Relaxed crystal structures

Ba2BiFeS5 (Pnma), relaxed in r2SCAN+rVV10:
{"group": "Pnma", "cell": {"a": 12.099, "b": 8.896, "c": 8.831}, "sites": [["Ba", "8d", 0.1773, 0.0098, 0.1138], ["Bi", "4c", 0.4855, 0.25, 0.9625], ["Fe", "4c", 0.4048, 0.25, 0.3265], ["S", "4c", 0.0043, 0.25, 0.9651], ["S", "4c", 0.2243, 0.25, 0.3819], ["S", "4c", 0.2857, 0.25, 0.8695], ["S", "8d", 0.0549, 0.5466, 0.6809]]}

Sr2BiFeSe5 (Pnma), relaxed in r2SCAN+rVV10:
{"group": "Pnma", "cell": {"a": 12.389, "b": 8.86, "c": 8.971}, "sites": [["Sr", "8d", 0.1756, 0.0081, 0.1157], ["Bi", "4c", 0.4769, 0.25, 0.9713], ["Fe", "4c", 0.3972, 0.25, 0.3297], ["Se", "4c", 0.0023, 0.25, 0.9574], ["Se", "4c", 0.2117, 0.25, 0.3828], ["Se", "4c", 0.2737, 0.25, 0.8661], ["Se", "8d", 0.0649, 0.5301, 0.6881]]}

Sr2BiFeS5 (Pnma), relaxed in r2SCAN+rVV10:
{"group": "Pnma", "cell": {"a": 11.798, "b": 8.609, "c": 8.559}, "sites": [["Sr", "8d", 0.1768, 0.0102, 0.1132], ["Bi", "4c", 0.485, 0.25, 0.9536], ["Fe", "4c", 0.4006, 0.25, 0.3283], ["S", "4c", 0.0031, 0.25, 0.9587], ["S", "4c", 0.2158, 0.25, 0.3799], ["S", "4c", 0.278, 0.25, 0.862], ["S", "8d", 0.061, 0.5408, 0.6822]]}

Ra2BiFeS5 (Pnma), relaxed in r2SCAN+rVV10:
{"group": "Pnma", "cell": {"a": 12.308, "b": 9.057, "c": 9.032}, "sites": [["Ra", "8d", 0.1781, 0.009, 0.1145], ["Bi", "4c", 0.4855, 0.25, 0.9691], ["Fe", "4c", 0.4064, 0.25, 0.3246], ["S", "4c", 0.0043, 0.25, 0.9708], ["S", "4c", 0.2288, 0.25, 0.3808], ["S", "4c", 0.291, 0.25, 0.8738], ["S", "8d", 0.0526, 0.55, 0.6798]]}

Ba2BiFeSe5 (Pnma), relaxed in r2SCAN+rVV10:
{"group": "Pnma", "cell": {"a": 12.637, "b": 9.171, "c": 9.149}, "sites": [["Ba", "8d", 0.176, 0.0089, 0.1159], ["Bi", "4c", 0.4794, 0.25, 0.9733], ["Fe", "4c", 0.4021, 0.25, 0.3298], ["Se", "4c", 0.0049, 0.25, 0.9595], ["Se", "4c", 0.2199, 0.25, 0.3871], ["Se", "4c", 0.28, 0.25, 0.872], ["Se", "8d", 0.0584, 0.5378, 0.6868]]}

Ca2BiFeS5 (Pnma), relaxed in r2SCAN+rVV10:
{"group": "Pnma", "cell": {"a": 11.655, "b": 8.329, "c": 8.42}, "sites": [["Ca", "8d", 0.1779, 0.0116, 0.1058], ["Bi", "4c", 0.4789, 0.25, 0.9489], ["Fe", "4c", 0.3876, 0.25, 0.3238], ["S", "4c", -0.0074, 0.25, 0.9604], ["S", "4c", 0.1995, 0.25, 0.3613], ["S", "4c", 0.2707, 0.25, 0.8485], ["S", "8d", 0.0775, 0.5346, 0.6769]]}

Ba2BiFeS5 (Pnma), relaxed in r2SCANh:
{"group": "Pnma", "cell": {"a": 12.219, "b": 8.921, "c": 8.986}, "sites": [["Ba", "8d", 0.1768, 0.0085, 0.1167], ["Bi", "4c", 0.483, 0.25, 0.9701], ["Fe", "4c", 0.4043, 0.25, 0.3252], ["S", "4c", 0.0038, 0.25, 0.9705], ["S", "4c", 0.2259, 0.25, 0.3817], ["S", "4c", 0.2877, 0.25, 0.8741], ["S", "8d", 0.0556, 0.547, 0.6803]]}
